Relaxed surfaces of CaPdGa (Pnma)

Miller indices refer to the conventional cell with roughly a = 7.0 Å, b = 4.4 Å, c = 7.6 Å. A slab's termination, or an adsorbate's site, needn't be the most stable one. Unless it was free, the lattice is the bulk crystal's, which may come from another functional.

A (101) slab (12 Ca, 12 Ga and 12 Pd atoms), relaxed in r2SCAN:
36
Lattice="4.5348 0 0 0 10.3224 0 0 0 28.6381" pbc="T T F"
Ca 1.134 4.364 7.543
Ca 3.401 9.391 7.511
Ga 3.401 2.16 7.888
Pd 1.134 7.403 8.205
Ga 3.401 6.382 8.487
Pd 1.134 1.302 8.602
Pd 3.401 4.051 9.539
Ga 1.134 9.349 9.725
Pd 3.401 8.254 10.4
Ga 1.134 3.077 10.521
Ca 3.401 0.97 10.791
Ca 1.134 6.216 10.787
Ca 3.401 4.129 12.634
Ga 3.401 7.293 12.83
Ca 1.134 9.39 12.833
Pd 1.134 2.135 12.978
Pd 1.134 6.428 13.844
Ga 3.401 1.152 13.882
Ga 1.134 4.002 14.757
Pd 3.401 9.048 14.794
Pd 3.401 3.019 15.66
Ca 3.401 6.087 15.805
Ga 1.134 8.184 15.808
Ca 1.134 1.025 16.005
Ca 1.134 4.184 17.847
Ca 3.401 9.26 17.851
Ga 3.401 2.077 18.117
Pd 1.134 7.222 18.238
Ga 3.401 6.128 18.913
Pd 1.134 1.103 19.099
Pd 3.401 3.852 20.036
Ga 1.134 9.094 20.151
Pd 3.401 8.073 20.433
Ga 1.134 2.994 20.75
Ca 3.401 0.79 21.095
Ca 1.134 6.086 21.127
